Relaxed structures from a DFT study of Ga on In's site at the I2 stacking fault on (0001) in InN (P63mc)

They can include metastable forms and reference structures, such as a clean host or a free molecule. Learned potentials proposed many of the starting structures, and made any amorphous part.

A guest at one site (GaIn95N96), relaxed in r2SCAN:
192
Lattice="10.6427 -6.1446 0 0 12.2892 0 -1.7738 -1.0241 22.9259" pbc="T T T"
N 0.002 0.002 1.981
N 5.325 -3.072 2.15
N 8.875 -3.074 2.147
N 3.545 -0.001 2.147
N 7.097 0.001 2.146
N 1.771 3.071 2.147
N 5.321 3.072 2.15
N 8.871 3.079 2.147
N 0.002 6.149 2.15
N 3.549 6.146 2.146
N 7.102 6.144 2.147
N 1.775 9.224 2.147
In 8.895 -5.133 2.801
In 3.552 -2.048 2.841
In 7.102 -2.049 2.837
In 1.751 1.012 2.801
In 5.318 1.022 2.837
In 8.87 1.031 2.837
In 0.002 4.101 2.841
In 3.544 4.095 2.837
In 7.094 4.096 2.841
In 1.776 7.176 2.837
In 5.328 7.167 2.837
In 0.002 10.27 2.801
N 8.88 -5.124 4.977
N 3.549 -2.047 5.008
N 7.097 -2.047 5.007
N 1.764 1.02 4.977
N 5.32 1.025 5.007
N 8.869 1.028 5.006
N 0.001 4.099 5.008
N 3.546 4.097 5.007
N 7.095 4.098 5.008
N 1.774 7.173 5.006
N 5.323 7.17 5.006
N 0.001 10.256 4.977
In 5.323 -3.07 5.701
In 8.871 -3.078 5.691
In 0.001 0.002 5.706
In 3.541 0.005 5.691
In 7.096 0.002 5.701
In 1.773 3.067 5.691
In 5.321 3.074 5.701
In 8.876 3.079 5.691
In 0.001 6.147 5.701
In 3.548 6.147 5.701
In 7.103 6.149 5.691
In 1.768 9.224 5.691
N 5.321 -3.07 7.87
N 8.868 -3.073 7.863
N -0.001 0.002 7.871
N 3.543 0.004 7.863
N 7.094 0.003 7.87
N 1.773 3.071 7.863
N 5.32 3.074 7.87
N 8.871 3.076 7.862
N 0 6.147 7.87
N 3.547 6.146 7.87
N 7.097 6.149 7.862
N 1.771 9.22 7.862
In 8.867 -5.118 8.57
In 3.545 -2.045 8.564
In 7.096 -2.046 8.566
In 1.773 1.027 8.571
In 5.318 1.025 8.566
In 8.868 1.028 8.566
In -0.001 4.097 8.564
In 3.545 4.097 8.566
In 7.096 4.099 8.562
In 1.773 7.172 8.566
In 5.322 7.17 8.566
In -0.001 10.242 8.57
N 8.867 -5.118 10.744
N 3.546 -2.047 10.74
N 7.094 -2.046 10.743
N 1.772 1.026 10.746
N 5.317 1.025 10.743
N 8.867 1.027 10.743
N -0.002 4.099 10.74
N 3.544 4.097 10.743
N 7.093 4.098 10.738
N 1.773 7.171 10.743
N 5.32 7.17 10.743
N -0.001 10.242 10.744
In 7.093 -4.094 11.448
In 1.773 -1.024 11.448
In 5.319 -1.023 11.449
In 8.867 -1.022 11.45
In 7.091 2.05 11.446
In -0.002 2.051 11.449
In 1.771 5.122 11.449
In 5.319 5.121 11.446
In 8.866 5.122 11.446
In -0.001 8.194 11.448
In 3.547 8.194 11.45
In 3.546 2.05 11.452
N 7.093 -4.094 13.623
N 1.773 -1.025 13.623
N 5.319 -1.024 13.626
N 8.867 -1.023 13.627
N 3.545 2.049 13.629
N 7.091 2.049 13.621
N -0.003 2.051 13.623
N 1.771 5.121 13.626
N 5.318 5.119 13.621
N 8.866 5.121 13.621
N 0 8.193 13.623
N 3.546 8.193 13.627
In 5.321 -3.072 14.329
In 8.866 -3.073 14.331
In -0.001 0.001 14.321
In 3.545 -0.001 14.329
In 7.092 0.002 14.328
In 1.77 3.073 14.329
In 5.32 3.074 14.331
In 8.866 3.071 14.321
In -0.002 6.146 14.329
In 3.546 6.144 14.328
In 7.091 6.146 14.321
In 1.771 9.218 14.331
N 5.324 -3.074 16.5
N 8.868 -3.076 16.502
N 0 0 16.487
N 3.544 -0.003 16.5
N 7.093 0.004 16.499
N 1.769 3.071 16.5
N 5.323 3.074 16.502
N 8.868 3.071 16.487
N 0 6.148 16.5
N 3.549 6.142 16.499
N 7.093 6.145 16.487
N 1.77 9.218 16.502
In 7.095 -4.104 17.2
In 1.766 -1.021 17.2
In 5.32 -1.024 17.194
In 8.868 -1.024 17.19
In -0.002 2.04 17.2
In 3.547 2.048 17.19
In 7.1 2.052 17.2
In 1.773 5.12 17.194
In 5.327 5.124 17.2
In 8.868 5.12 17.175
In -0.007 8.197 17.2
In 3.546 8.192 17.19
N 8.869 5.12 19.331
N 7.098 -4.114 19.373
N 1.758 -1.018 19.373
N 5.322 -1.024 19.365
N 8.869 -1.023 19.359
N -0.002 2.03 19.373
N 3.547 2.047 19.359
N 7.109 2.059 19.373
N 1.774 5.12 19.366
N 5.338 5.127 19.373
N -0.013 8.203 19.373
N 3.549 8.192 19.359
In 5.327 -3.078 20.054
In 8.87 -3.072 20.051
In -0.028 -0.017 20.088
In 3.541 -0.002 20.054
In 7.098 0.006 20.054
In 1.77 3.067 20.054
In 5.321 3.072 20.051
In 8.869 3.105 20.088
In 3.555 6.143 20.055
In 7.125 6.128 20.088
In -0.001 6.151 20.054
In 1.775 9.216 20.05
N 5.347 -3.09 22.224
N 8.871 -3.065 22.216
N 3.522 -0.011 22.223
N 7.101 0.03 22.224
N 1.752 3.054 22.224
N 5.317 3.069 22.216
N 3.577 6.133 22.224
N -0.002 6.175 22.223
N 1.781 9.214 22.216
N -0.14 -0.081 22.273
N 8.87 3.236 22.273
N 7.238 6.063 22.273
In 3.555 -4.099 22.91
In 7.126 -4.133 22.908
Ga -1.772 -1.023 22.919
In 1.729 -1.03 22.908
In 5.323 -1.024 22.905
In -0.027 2.011 22.908
In 3.544 2.045 22.91
In 7.115 2.092 22.908
In -1.772 5.128 22.91
In 1.775 5.121 22.905
In 5.37 5.115 22.908
In -0.016 8.237 22.908
